Relaxed point defects in GeSnGa2Te2 (R3m)

Each is one defect in a periodic cell, named by the atoms that it adds and removes. Nearby atoms may have rearranged, and its site needn't be the most stable one. Unless it was free, the lattice is the bulk crystal's, which may come from another functional.

One Te vacancy (Ga16Ge8Sn8Te15, charge +2), relaxed in r2SCAN+rVV10:
47
Lattice="2.0882 -10.8504 0 -10.4408 -3.6168 0 0 -4.8224 -11.8654" pbc="T T T"
Ge -6.287 -18.108 -11.466
Ge 0.007 -14.477 -11.497
Ge -8.344 -14.441 -11.368
Ge -6.234 -10.871 -11.358
Ge -2.108 -10.838 -11.351
Ge -4.201 -7.252 -11.369
Ge -0.001 -7.151 -11.428
Ge -4.188 -14.472 -11.346
Ga -0.419 -14.263 -9.145
Ga 0.014 -7.699 -9.098
Ga -7.928 -7.054 -9.126
Ga -8.345 -14.554 -8.956
Ga -4.218 -14.459 -8.916
Ga -6.266 -10.895 -8.94
Ga -2.165 -10.882 -8.924
Ga -4.136 -7.249 -8.948
Te -6.275 -15.754 -7.684
Te -8.35 -12.125 -7.701
Te -4.199 -12.089 -7.663
Te -0.018 -12.094 -7.717
Te -6.236 -8.475 -7.701
Te -2.067 -8.46 -7.682
Te -4.179 -4.847 -7.698
Te -8.343 -14.437 -4.299
Te -4.166 -14.435 -4.299
Te -6.265 -10.814 -4.304
Te -2.083 -10.805 -4.295
Te -8.361 -7.221 -4.293
Te -4.188 -7.191 -4.308
Te -0.005 -7.183 -4.252
Te -2.059 -3.603 -4.308
Ga -8.333 -12.029 -3.098
Ga -4.162 -12.023 -3.113
Ga 0.019 -12.043 -3.119
Ga -6.252 -8.413 -3.087
Ga -2.103 -8.399 -3.096
Ga -8.333 -4.805 -3.111
Ga -4.151 -4.787 -3.096
Ga 0.017 -4.779 -3.043
Sn -8.353 -12.003 -0.473
Sn -4.166 -12.034 -0.474
Sn -6.256 -8.438 -0.458
Sn -2.139 -8.409 -0.465
Sn -8.292 -4.854 -0.483
Sn -4.182 -4.821 -0.466
Sn -2.145 -1.23 -0.491
Sn -0.014 -4.809 -0.403

One Te vacancy (Ga16Ge8Sn8Te15, charge -2), relaxed in r2SCAN+rVV10:
47
Lattice="2.0882 -10.8504 0 -10.4408 -3.6168 0 0 -4.8224 -11.8654" pbc="T T T"
Ge 0.014 -14.541 -11.474
Ge -8.358 -14.475 -11.434
Ge -4.145 -14.487 -11.366
Ge -6.214 -10.845 -11.448
Ge -2.011 -10.811 -11.429
Ge 0.018 -7.325 -11.383
Ge -6.233 -18.108 -11.346
Ge -4.155 -7.261 -11.258
Ga -8.307 -14.508 -9.013
Ga 0.019 -14.536 -9.036
Ga -6.232 -10.863 -9.012
Ga -2.068 -10.858 -9.017
Ga 0.011 -7.279 -8.964
Ga -4.152 -14.499 -8.942
Ga -8.331 -7.273 -8.917
Ga -4.18 -7.254 -8.851
Te -8.303 -12.106 -7.779
Te -4.146 -12.072 -7.771
Te 0.028 -12.114 -7.831
Te -6.24 -15.707 -7.72
Te -6.261 -8.502 -7.676
Te -2.054 -8.49 -7.706
Te 0 -4.859 -7.728
Te -4.13 -4.812 -7.692
Te -4.258 -14.377 -4.272
Te -2.161 -10.817 -4.25
Te -8.32 -7.21 -4.252
Te 0.02 -7.219 -4.256
Te -8.567 -14.718 -4.18
Te -6.311 -10.799 -4.245
Te -4.059 -6.912 -4.188
Ga -0.471 -4.5 -3.397
Ga -0.374 -12.66 -3.115
Ga -8.432 -12.143 -3.093
Ga -4.232 -11.998 -3.071
Ga -2.07 -8.362 -3.089
Ga -6.201 -8.29 -3.095
Ga -8.397 -4.834 -3.078
Ga -3.875 -4.152 -3.127
Sn 0.051 -4.837 -0.69
Sn -8.318 -12.091 -0.463
Sn -6.231 -8.459 -0.466
Sn -2.073 -8.424 -0.457
Sn -4.119 -4.779 -0.519
Sn -2.088 -1.319 -0.498
Sn -4.134 -12.085 -0.427
Sn -8.361 -4.84 -0.445

One Te vacancy (Ga16Ge8Sn8Te15, charge +1, atomic moments summing to 0.4 μB), relaxed in r2SCAN+rVV10:
47
Lattice="2.0882 -10.8504 0 -10.4408 -3.6168 0 0 -4.8224 -11.8654" pbc="T T T"
Ge 0.001 -14.477 -11.507
Ge -6.261 -18.118 -11.41
Ge -8.347 -14.46 -11.379
Ge -4.192 -14.477 -11.351
Ge -6.259 -10.861 -11.362
Ge -2.1 -10.835 -11.357
Ge -4.191 -7.246 -11.372
Ge 0.02 -7.186 -11.404
Ga -0.374 -14.286 -9.143
Ga -8.328 -14.526 -8.96
Ga -8.251 -7.291 -8.992
Ga 0.063 -7.329 -8.988
Ga -4.22 -14.497 -8.92
Ga -6.251 -10.892 -8.934
Ga -2.127 -10.846 -8.928
Ga -4.149 -7.267 -8.949
Te -6.288 -15.794 -7.719
Te -8.332 -12.107 -7.721
Te -4.168 -12.097 -7.696
Te 0.002 -12.088 -7.738
Te -6.229 -8.487 -7.714
Te -2.026 -8.407 -7.721
Te -4.171 -4.856 -7.715
Te -8.346 -14.436 -4.31
Te -4.164 -14.435 -4.316
Te -6.26 -10.818 -4.309
Te -2.079 -10.807 -4.3
Te -8.363 -7.227 -4.32
Te -4.186 -7.19 -4.319
Te 0.002 -7.196 -4.265
Te -2.064 -3.598 -4.312
Ga -8.33 -12.033 -3.093
Ga -4.162 -12.029 -3.101
Ga 0.021 -12.039 -3.109
Ga -6.254 -8.412 -3.094
Ga -2.103 -8.401 -3.101
Ga -8.33 -4.811 -3.13
Ga -4.156 -4.789 -3.093
Ga 0.017 -4.784 -3.054
Sn -8.325 -12.036 -0.465
Sn -4.173 -12.045 -0.46
Sn -6.262 -8.435 -0.459
Sn -2.143 -8.409 -0.468
Sn -8.319 -4.837 -0.505
Sn -4.189 -4.823 -0.459
Sn -2.11 -1.243 -0.48
Sn -0.007 -4.811 -0.416

One Te vacancy (Ga16Ge8Sn8Te15, charge -1, atomic moments summing to 0.6 μB), loosely relaxed in r2SCAN+rVV10:
47
Lattice="2.0882 -10.8504 0 -10.4408 -3.6168 0 0 -4.8224 -11.8654" pbc="T T T"
Ge -8.341 -14.478 -11.477
Ge 0.004 -14.525 -11.469
Ge -6.244 -18.106 -11.371
Ge -4.153 -14.484 -11.383
Ge -6.239 -10.842 -11.428
Ge -2.077 -10.847 -11.404
Ge 0.001 -7.253 -11.355
Ge -4.175 -7.242 -11.264
Ga -8.344 -14.499 -9.041
Ga -4.158 -14.486 -8.957
Ga 0.006 -14.544 -9.031
Ga -6.241 -10.863 -8.989
Ga -2.083 -10.874 -8.988
Ga -8.349 -7.273 -8.941
Ga -4.183 -7.258 -8.854
Ga 0.008 -7.274 -8.935
Te -6.261 -15.692 -7.775
Te -8.318 -12.117 -7.776
Te -4.158 -12.077 -7.753
Te 0.025 -12.116 -7.833
Te -6.277 -8.489 -7.693
Te -2.063 -8.496 -7.71
Te -0.009 -4.853 -7.727
Te -4.149 -4.817 -7.7
Te -4.198 -14.391 -4.26
Te -6.29 -10.795 -4.269
Te -8.337 -7.176 -4.317
Te 0 -7.195 -4.295
Te -8.516 -14.657 -4.212
Te -2.1 -10.865 -4.248
Te -4.069 -6.968 -4.227
Ga -0.283 -4.58 -3.213
Ga -0.257 -12.65 -3.109
Ga -8.41 -12.099 -3.108
Ga -4.211 -11.997 -3.078
Ga -2.063 -8.381 -3.105
Ga -6.22 -8.302 -3.114
Ga -8.383 -4.818 -3.088
Ga -3.871 -4.279 -3.109
Sn -8.332 -12.094 -0.483
Sn -6.226 -8.436 -0.485
Sn -2.082 -8.438 -0.48
Sn -8.362 -4.836 -0.462
Sn -4.15 -4.769 -0.483
Sn -0.008 -4.808 -0.532
Sn -2.11 -1.294 -0.491
Sn -4.151 -12.077 -0.444

One Te vacancy (Ga16Ge8Sn8Te15, charge -3, atomic moments summing to 0.6 μB), relaxed in r2SCAN+rVV10:
47
Lattice="2.0882 -10.8504 0 -10.4408 -3.6168 0 0 -4.8224 -11.8654" pbc="T T T"
Ge 0.008 -14.558 -11.468
Ge -6.245 -18.098 -11.351
Ge -8.385 -14.456 -11.396
Ge -4.154 -14.482 -11.366
Ge -6.211 -10.835 -11.417
Ge -2.055 -10.804 -11.408
Ge -0.011 -7.288 -11.369
Ge -4.122 -7.274 -11.332
Ga -8.334 -14.492 -8.974
Ga 0.015 -14.525 -9.031
Ga -6.246 -10.864 -8.985
Ga -2.072 -10.861 -9
Ga 0.007 -7.264 -8.956
Ga -4.155 -14.49 -8.943
Ga -8.334 -7.26 -8.925
Ga -4.16 -7.261 -8.921
Te 0.016 -12.12 -7.783
Te -6.243 -15.696 -7.714
Te -8.322 -12.088 -7.734
Te -4.151 -12.076 -7.744
Te -6.25 -8.478 -7.694
Te -2.063 -8.482 -7.708
Te -4.138 -4.83 -7.705
Te 0.002 -4.84 -7.712
Te -8.475 -14.557 -4.184
Te -4.222 -14.402 -4.244
Te -6.289 -10.803 -4.236
Te -2.122 -10.836 -4.223
Te -8.373 -7.197 -4.194
Te -0.014 -7.181 -4.205
Te -4.137 -7.071 -4.215
Ga -0.182 -12.779 -3.285
Ga -0.569 -4.447 -3.343
Ga -3.727 -4.314 -3.265
Ga -8.408 -12.083 -3.082
Ga -4.194 -12.021 -3.068
Ga -2.1 -8.409 -3.09
Ga -6.244 -8.331 -3.077
Ga -8.381 -4.781 -3.072
Sn -4.144 -4.802 -0.596
Sn 0.015 -4.817 -0.647
Sn -2.078 -1.3 -0.61
Sn -8.337 -12.064 -0.447
Sn -4.132 -12.085 -0.424
Sn -6.256 -8.451 -0.443
Sn -2.074 -8.417 -0.449
Sn -8.365 -4.842 -0.433

One Ge vacancy (Ga16Ge7Sn8Te16, charge -4), loosely relaxed in r2SCAN+rVV10:
47
Lattice="2.0882 -10.8504 0 -10.4408 -3.6168 0 0 -4.8224 -11.8654" pbc="T T T"
Ge -6.391 -18.004 -11.456
Ge -8.341 -14.549 -11.466
Ge -4.053 -14.407 -11.452
Ge -2.088 -11.004 -11.456
Ge -6.28 -10.848 -11.4
Ge -4.1 -7.227 -11.442
Ge -0.138 -7.185 -11.444
Ga -0.033 -14.499 -9.809
Ga -8.394 -14.481 -9.039
Ga -4.174 -14.546 -9.028
Ga -6.249 -10.884 -8.972
Ga -2.039 -10.852 -9.026
Ga -8.398 -7.297 -9.027
Ga -4.204 -7.246 -9.015
Ga 0.014 -7.213 -9.014
Te 0.016 -12.107 -7.888
Te -4.156 -4.856 -7.876
Te -0.047 -4.823 -7.864
Te -6.29 -15.704 -7.814
Te -8.337 -12.086 -7.787
Te -4.144 -12.098 -7.795
Te -6.272 -8.476 -7.782
Te -2.085 -8.451 -7.793
Te -4.195 -14.42 -4.264
Te -8.379 -7.193 -4.27
Te -4.175 -7.205 -4.304
Te 0.015 -7.219 -4.253
Te -2.102 -3.606 -4.269
Te -8.38 -14.421 -4.208
Te -6.242 -10.806 -4.23
Te -2.062 -10.822 -4.23
Ga -6.243 -8.381 -3.07
Ga -4.178 -4.816 -3.083
Ga -4.133 -11.998 -3.008
Ga -8.372 -4.781 -3.028
Ga -0.019 -4.829 -3.039
Ga 0.001 -12.053 -2.863
Ga -8.336 -12.011 -2.86
Ga -2.058 -8.407 -2.879
Sn -4.15 -4.849 -0.457
Sn -4.189 -12.06 -0.381
Sn -6.234 -8.458 -0.448
Sn -8.406 -4.802 -0.396
Sn -0.021 -4.815 -0.406
Sn -0.058 -11.582 -0.215
Sn -1.616 -8.719 -0.226
Sn 1.635 -8.638 -0.223

One Ge vacancy (Ga16Ge7Sn8Te16, charge +2), relaxed in r2SCAN+rVV10:
47
Lattice="2.0882 -10.8504 0 -10.4408 -3.6168 0 0 -4.8224 -11.8654" pbc="T T T"
Ge -6.447 -18.039 -11.412
Ge -3.977 -14.498 -11.374
Ge -8.355 -14.402 -11.361
Ge -1.966 -11.03 -11.379
Ge -6.295 -10.844 -11.358
Ge -4.248 -7.276 -11.38
Ge -0.14 -7.097 -11.408
Ga -0.283 -14.331 -9.253
Ga -8.435 -7.188 -8.982
Ga -0.124 -7.211 -8.975
Ga -4.232 -14.458 -8.936
Ga -8.427 -14.424 -8.92
Ga -6.336 -10.839 -8.927
Ga -2.148 -10.837 -8.937
Ga -4.281 -7.232 -8.938
Te -0.232 -4.702 -8.018
Te -6.322 -15.647 -7.752
Te -0.068 -12.068 -7.773
Te -4.219 -4.804 -7.786
Te -8.464 -12 -7.749
Te -4.232 -12.047 -7.742
Te -6.376 -8.422 -7.745
Te -2.181 -8.436 -7.748
Te -8.307 -14.474 -4.341
Te -4.11 -14.5 -4.327
Te -6.238 -10.856 -4.323
Te -2.058 -10.813 -4.282
Te -8.278 -7.232 -4.323
Te -0.004 -7.231 -4.268
Te -2.028 -3.611 -4.309
Te -4.007 -7.316 -4.073
Ga -8.331 -12.064 -3.171
Ga 0.041 -12.04 -3.163
Ga -4.14 -12.086 -3.136
Ga -6.222 -8.467 -3.082
Ga -8.295 -4.827 -3.11
Ga -4.101 -4.816 -3.086
Ga 0.08 -4.799 -3.106
Ga -1.884 -8.533 -2.828
Sn -4.241 -12.083 -0.501
Sn -8.555 -11.998 -0.524
Sn -6.115 -8.464 -0.46
Sn -4.083 -4.954 -0.46
Sn -8.377 -4.809 -0.48
Sn -0.005 -4.758 -0.475
Sn -2.247 -1.045 -0.513
Sn -1.316 -8.896 -0.063

One Ge vacancy (Ga16Ge7Sn8Te16, charge -2), loosely relaxed in r2SCAN+rVV10:
47
Lattice="2.0882 -10.8504 0 -10.4408 -3.6168 0 0 -4.8224 -11.8654" pbc="T T T"
Ge -8.415 -14.652 -11.455
Ge -6.35 -18.055 -11.42
Ge -4.065 -14.396 -11.408
Ge -6.241 -10.858 -11.388
Ge -2.123 -10.94 -11.428
Ge -0.029 -7.211 -11.384
Ge -4.067 -7.052 -11.391
Ga -0.208 -14.657 -9.537
Ga -8.421 -14.583 -9.017
Ga -4.201 -14.548 -8.974
Ga -6.266 -10.923 -8.961
Ga -2.081 -10.871 -8.995
Ga -8.423 -7.322 -8.987
Ga -4.203 -7.227 -8.956
Ga 0.018 -7.245 -8.955
Te -0.039 -12.216 -7.911
Te -6.313 -15.745 -7.792
Te -8.352 -12.167 -7.797
Te -4.168 -12.107 -7.757
Te -6.282 -8.507 -7.797
Te -2.088 -8.467 -7.773
Te -0.062 -4.855 -7.809
Te -4.244 -4.885 -7.705
Te -8.349 -14.433 -4.342
Te -4.189 -14.394 -4.287
Te -6.24 -10.781 -4.289
Te -8.368 -7.177 -4.287
Te -4.173 -7.155 -4.271
Te -0.013 -7.178 -4.315
Te -2.074 -10.773 -4.244
Te -2.089 -3.507 -4.216
Ga -8.344 -12.021 -3.092
Ga -4.145 -11.986 -3.051
Ga -6.251 -8.371 -3.083
Ga -8.36 -4.762 -3.062
Ga 0.002 -4.799 -3.066
Ga -4.181 -4.749 -3.075
Ga 0.03 -11.922 -2.938
Ga -2.065 -8.356 -2.887
Sn -8.687 -12.385 -0.486
Sn -6.251 -8.503 -0.456
Sn -4.194 -12.016 -0.42
Sn -8.335 -4.83 -0.423
Sn -0.031 -4.837 -0.436
Sn -4.131 -4.741 -0.445
Sn 0.18 -11.538 -0.256
Sn -1.632 -8.651 -0.23

One Ge vacancy (Ga16Ge7Sn8Te16, charge -3, atomic moments summing to 0.6 μB), loosely relaxed in r2SCAN+rVV10:
47
Lattice="2.0882 -10.8504 0 -10.4408 -3.6168 0 0 -4.8224 -11.8654" pbc="T T T"
Ge -8.38 -14.598 -11.463
Ge -6.379 -18.028 -11.448
Ge -4.05 -14.403 -11.423
Ge -2.1 -10.988 -11.448
Ge -6.267 -10.854 -11.401
Ge -0.094 -7.194 -11.42
Ge -4.088 -7.144 -11.411
Ga -0.148 -14.572 -9.599
Ga -8.406 -14.54 -9.029
Ga -4.195 -14.546 -8.994
Ga -6.265 -10.913 -8.973
Ga -2.071 -10.87 -9.015
Ga -8.418 -7.313 -9.017
Ga -4.212 -7.25 -8.98
Ga 0.013 -7.236 -8.99
Te -0.016 -12.15 -7.88
Te -6.305 -15.734 -7.8
Te -8.349 -12.133 -7.792
Te -4.164 -12.103 -7.769
Te -6.29 -8.501 -7.792
Te -2.09 -8.467 -7.784
Te -4.215 -4.886 -7.77
Te -0.056 -4.847 -7.83
Te -8.353 -14.418 -4.296
Te -4.182 -14.402 -4.272
Te -6.23 -10.788 -4.266
Te -8.366 -7.181 -4.276
Te -4.171 -7.164 -4.284
Te 0.008 -7.192 -4.303
Te -2.086 -3.549 -4.25
Te -2.061 -10.789 -4.239
Ga -6.24 -8.373 -3.074
Ga -4.166 -4.767 -3.072
Ga -0.004 -4.814 -3.058
Ga -8.329 -12.009 -2.995
Ga -4.129 -11.985 -3.028
Ga -8.362 -4.763 -3.049
Ga 0.032 -11.981 -2.906
Ga -2.056 -8.366 -2.885
Sn -8.758 -12.323 -0.379
Sn -4.193 -12.039 -0.397
Sn -6.237 -8.486 -0.447
Sn -8.377 -4.815 -0.414
Sn -4.136 -4.801 -0.443
Sn -0.028 -4.825 -0.426
Sn 0.05 -11.542 -0.236
Sn -1.601 -8.707 -0.228

One Ge vacancy (Ga16Ge7Sn8Te16, charge +1, atomic moments summing to 0.6 μB), relaxed in r2SCAN+rVV10:
47
Lattice="2.0882 -10.8504 0 -10.4408 -3.6168 0 0 -4.8224 -11.8654" pbc="T T T"
Ge -6.445 -18.039 -11.417
Ge -3.961 -14.506 -11.357
Ge -8.348 -14.423 -11.37
Ge -1.951 -11.029 -11.359
Ge -6.281 -10.847 -11.374
Ge -4.23 -7.261 -11.383
Ge -0.141 -7.109 -11.413
Ga -0.33 -14.315 -9.242
Ga -8.464 -7.202 -8.987
Ga -0.122 -7.206 -8.982
Ga -4.23 -14.485 -8.923
Ga -8.44 -14.444 -8.931
Ga -6.322 -10.846 -8.945
Ga -2.133 -10.834 -8.923
Ga -4.277 -7.21 -8.941
Te -0.242 -4.715 -8.002
Te -6.337 -15.66 -7.75
Te -8.448 -12.009 -7.774
Te -6.376 -8.428 -7.772
Te -4.228 -12.058 -7.744
Te -0.062 -12.043 -7.727
Te -2.18 -8.425 -7.749
Te -4.245 -4.827 -7.719
Te -8.311 -14.459 -4.35
Te -4.121 -14.494 -4.306
Te -6.223 -10.834 -4.336
Te -2.069 -10.811 -4.295
Te -8.286 -7.227 -4.309
Te -0.001 -7.221 -4.302
Te -2.037 -3.617 -4.323
Te -4.013 -7.303 -4.107
Ga -8.325 -12.037 -3.181
Ga 0.032 -12.041 -3.174
Ga -4.135 -12.07 -3.129
Ga -6.206 -8.45 -3.082
Ga -8.313 -4.818 -3.102
Ga -4.099 -4.825 -3.084
Ga 0.066 -4.814 -3.114
Ga -1.881 -8.523 -2.795
Sn -4.238 -12.086 -0.498
Sn -8.573 -12.024 -0.544
Sn -6.105 -8.475 -0.455
Sn -4.064 -4.947 -0.456
Sn -8.377 -4.814 -0.474
Sn 0.005 -4.766 -0.484
Sn -2.231 -1.029 -0.537
Sn -1.306 -8.896 -0.031

One Ge vacancy (Ga16Ge7Sn8Te16, charge -1, atomic moments summing to 0.6 μB), loosely relaxed in r2SCAN+rVV10:
47
Lattice="2.0882 -10.8504 0 -10.4408 -3.6168 0 0 -4.8224 -11.8654" pbc="T T T"
Ge -8.365 -14.545 -11.476
Ge -2.11 -10.953 -11.499
Ge -6.414 -18.031 -11.408
Ge -4.049 -14.402 -11.442
Ge -6.275 -10.841 -11.362
Ge -0.064 -7.171 -11.364
Ge -4.155 -7.131 -11.378
Ga -0.029 -14.831 -9.483
Ga -2.094 -10.928 -9.067
Ga -8.353 -14.577 -9.046
Ga -4.172 -14.522 -9.007
Ga -8.4 -7.306 -8.973
Ga -4.222 -7.312 -8.952
Ga -6.282 -10.935 -8.934
Ga 0.041 -7.298 -8.941
Te -0.003 -12.346 -8.099
Te -6.26 -15.73 -7.781
Te -4.156 -12.112 -7.757
Te -2.076 -8.545 -7.796
Te -4.162 -4.891 -7.818
Te -0.037 -4.888 -7.778
Te -8.355 -12.206 -7.746
Te -6.304 -8.521 -7.747
Te -8.383 -14.42 -4.264
Te -4.194 -14.399 -4.323
Te -6.257 -10.784 -4.284
Te -8.364 -7.153 -4.302
Te -4.158 -7.147 -4.297
Te -0.026 -7.141 -4.317
Te -2.063 -10.785 -4.222
Te -2.098 -3.428 -4.105
Ga -8.372 -11.984 -3.084
Ga -4.16 -12.002 -3.064
Ga -6.248 -8.356 -3.111
Ga -8.345 -4.755 -3.058
Ga 0.016 -4.76 -3.053
Ga -4.206 -4.749 -3.081
Ga -2.076 -8.346 -2.948
Ga 0.011 -11.844 -2.814
Sn -8.715 -12.231 -0.46
Sn -6.212 -8.446 -0.488
Sn -4.166 -4.782 -0.459
Sn -4.236 -12.026 -0.428
Sn -8.365 -4.803 -0.419
Sn -0.027 -4.791 -0.426
Sn -1.616 -8.652 -0.327
Sn 0.037 -11.545 -0.061

One Ga vacancy (Ga15Ge8Sn8Te16, charge -3), loosely relaxed in r2SCAN+rVV10:
47
Lattice="2.0882 -10.8504 0 -10.4408 -3.6168 0 0 -4.8224 -11.8654" pbc="T T T"
Ge -8.534 -14.368 -11.483
Ge -1.928 -10.769 -11.517
Ge 0.008 -7.407 -11.501
Ge -0.007 -14.464 -11.366
Ge -6.281 -10.857 -11.377
Ge -4.156 -7.256 -11.386
Ge -6.268 -18.082 -11.335
Ge -4.18 -14.466 -11.345
Ga -8.383 -14.501 -9.054
Ga -2.083 -10.882 -9.085
Ga 0.002 -7.273 -9.071
Ga -6.297 -10.894 -8.959
Ga -4.168 -7.28 -8.959
Ga -4.191 -14.525 -8.925
Ga 0.013 -14.489 -8.945
Ga -8.346 -7.262 -8.913
Te -8.377 -12.1 -7.762
Te -4.174 -12.09 -7.773
Te -0.013 -12.071 -7.757
Te -2.062 -8.493 -7.786
Te -6.28 -15.701 -7.719
Te -6.248 -8.485 -7.713
Te -4.163 -4.872 -7.721
Te 0.012 -4.868 -7.735
Te -4.216 -14.393 -4.263
Te -2.137 -10.803 -4.259
Te -8.365 -14.477 -4.231
Te -6.302 -10.797 -4.204
Te -8.321 -7.18 -4.199
Te -4.128 -7.166 -4.227
Te 0.006 -7.216 -4.192
Te -2.083 -3.58 -4.222
Ga -0.049 -12.087 -3.078
Ga -4.194 -12.011 -3.052
Ga -2.015 -8.399 -3.067
Ga -6.262 -8.313 -3.054
Ga -8.327 -4.838 -3.069
Ga -4.143 -4.696 -3.083
Ga -8.433 -12.055 -3.047
Sn -0.001 -4.808 -1.17
Sn -4.173 -12.058 -0.42
Sn -8.349 -12.014 -0.412
Sn -6.3 -8.469 -0.42
Sn -2.105 -8.411 -0.436
Sn -4.165 -4.863 -0.447
Sn -8.387 -4.814 -0.437
Sn -2.053 -1.203 -0.44

One Sn vacancy (Ga16Ge8Sn7Te16, charge -2), loosely relaxed in r2SCAN+rVV10:
47
Lattice="2.0882 -10.8504 0 -10.4408 -3.6168 0 0 -4.8224 -11.8654" pbc="T T T"
Ge -6.227 -11.018 -11.486
Ge -1.84 -10.754 -11.467
Ge 0.03 -7.449 -11.521
Ge -6.261 -18.064 -11.364
Ge -4.252 -14.399 -11.44
Ge 0.094 -14.397 -11.361
Ge -4.136 -7.273 -11.36
Ga -8.551 -14.786 -9.606
Ga -6.25 -11.003 -9.056
Ga 0.023 -7.338 -9.083
Ga -4.212 -14.577 -9.012
Ga -2.061 -10.947 -9.034
Ga -0.026 -14.567 -8.941
Ga -4.157 -7.358 -8.933
Ga -8.298 -7.306 -8.943
Te -8.345 -12.361 -8.087
Te -6.336 -15.726 -7.865
Te -0.015 -12.172 -7.764
Te -4.148 -12.145 -7.8
Te -6.247 -8.617 -7.759
Te -2.032 -8.533 -7.762
Te 0.041 -4.96 -7.8
Te -4.204 -4.94 -7.755
Te -4.123 -14.419 -4.288
Te -2.052 -10.8 -4.281
Te -4.075 -7.165 -4.29
Te -6.226 -10.81 -4.241
Te -8.336 -7.19 -4.191
Te -1.944 -3.57 -4.173
Te -8.307 -14.305 -4.112
Te 0.092 -7.127 -4.134
Ga -4.09 -4.759 -3.08
Ga -4.128 -12.02 -3.031
Ga 0.036 -11.987 -3.041
Ga -6.153 -8.365 -2.995
Ga -2.003 -8.389 -3.026
Ga -8.281 -4.77 -3.025
Ga -8.269 -11.876 -2.808
Ga 0.118 -4.764 -2.695
Sn -4.083 -4.888 -0.462
Sn -4.125 -12.044 -0.393
Sn -6.639 -8.737 -0.424
Sn -2.062 -8.409 -0.399
Sn -8.328 -4.848 -0.407
Sn -2.018 -1.204 -0.422
Ge 0.449 -5.035 -0.194
Sn -8.241 -11.604 -0.089

One Sn vacancy (Ga16Ge8Sn7Te16, charge -3, atomic moments summing to 0.6 μB), loosely relaxed in r2SCAN+rVV10:
47
Lattice="2.0882 -10.8504 0 -10.4408 -3.6168 0 0 -4.8224 -11.8654" pbc="T T T"
Ge -6.231 -10.983 -11.451
Ge -1.816 -10.778 -11.461
Ge 0.058 -7.502 -11.488
Ge -6.343 -18.05 -11.415
Ge -4.269 -14.413 -11.437
Ge 0.109 -14.441 -11.388
Ge -4.142 -7.27 -11.383
Ga -8.504 -14.585 -9.65
Ga -4.208 -14.572 -9.01
Ga 0.002 -14.519 -8.96
Ga -2.021 -10.951 -9.026
Ga -6.271 -10.939 -9.02
Ga -8.311 -7.26 -8.988
Ga -4.142 -7.318 -8.954
Ga 0.07 -7.309 -9.047
Te -6.318 -15.71 -7.857
Te -8.316 -12.195 -7.895
Te 0.017 -12.154 -7.757
Te -4.144 -12.118 -7.826
Te -6.233 -8.534 -7.773
Te -2.025 -8.517 -7.781
Te -4.169 -4.906 -7.769
Te 0.041 -4.911 -7.802
Te -4.131 -14.447 -4.264
Te -2.052 -10.814 -4.258
Te -4.101 -7.199 -4.251
Te -8.313 -14.412 -4.211
Te -6.222 -10.819 -4.248
Te -8.329 -7.233 -4.2
Te 0.078 -7.164 -4.161
Te -1.979 -3.601 -4.209
Ga -4.092 -4.784 -3.056
Ga -4.139 -12.03 -3.029
Ga 0.046 -12.032 -3.048
Ga -2 -8.397 -3.01
Ga -8.306 -4.821 -3.036
Ga -8.273 -11.997 -2.868
Ga -6.182 -8.408 -2.931
Ga 0.098 -4.794 -2.705
Sn -4.164 -12.062 -0.394
Sn -2.062 -8.441 -0.384
Sn -4.07 -4.9 -0.434
Sn -8.34 -4.849 -0.411
Sn -1.99 -1.251 -0.424
Sn -6.677 -8.71 -0.328
Sn -8.323 -11.568 -0.202
Ge 0.494 -5.101 -0.201

One interstitial Te atom (Ga16Ge8Sn8Te17, charge -2), loosely relaxed in r2SCAN+rVV10:
49
Lattice="2.0882 -10.8504 0 -10.4408 -3.6168 0 0 -4.8224 -11.8654" pbc="T T T"
Sn -4.297 -9.623 -11.732
Ge -6.299 -18.069 -11.405
Ge -4.209 -14.486 -11.386
Ge -0.071 -14.5 -11.394
Ge -8.41 -14.428 -11.417
Ge -2.038 -10.869 -11.406
Ge -0.004 -7.214 -11.395
Ge -6.462 -10.87 -11.161
Ge -4.277 -7.118 -11.157
Ga -0.088 -14.485 -8.955
Ga -8.453 -14.44 -8.976
Ga -2.069 -10.851 -8.974
Ga -8.396 -7.26 -8.993
Ga -0.036 -7.269 -8.968
Ga -4.225 -14.465 -8.947
Ga -6.455 -10.866 -8.77
Ga -4.254 -7.109 -8.761
Te -6.358 -15.695 -7.81
Te -4.238 -12.019 -7.782
Te -0.038 -4.847 -7.791
Te -0.023 -12.091 -7.704
Te -6.358 -8.413 -7.653
Te -2.12 -8.428 -7.731
Te -8.504 -12.118 -7.581
Te -4.24 -4.706 -7.569
Te -4.865 -13.994 -4.885
Te -1.782 -3.477 -4.559
Te -4.094 -7.494 -4.483
Te -2.107 -10.988 -4.315
Te -0.009 -7.192 -4.257
Te -8.204 -7.057 -4.33
Te -8.568 -14.407 -4.194
Te -6.409 -10.632 -4.197
Ga -4.299 -12.058 -3.211
Ga -2.08 -8.553 -3.163
Ga 0.126 -4.689 -3.208
Ga -8.323 -4.633 -3.198
Ga -0.09 -12.192 -3.063
Ga -8.38 -12.012 -3.055
Ga -6.185 -8.223 -3.051
Ga -2.794 -5.538 -2.752
Te -5.146 -4.275 -2.42
Sn -0.032 -4.763 -0.573
Sn -4.222 -12.068 -0.547
Sn -2.142 -8.448 -0.522
Sn -8.379 -4.779 -0.547
Sn -8.418 -12.045 -0.43
Sn -6.281 -8.375 -0.419
Sn -2.173 -1.276 -0.422
